Relaxed crystal structures

MoGe2 (Fddd), relaxed in r2SCAN:
{"group": "Fddd", "origin": 1, "cell": {"a": 8.858, "b": 4.784, "c": 8.676}, "sites": [["Mo", "8a", 0, 0, 0], ["Ge", "16e", 0.3391, 0, 0]]}
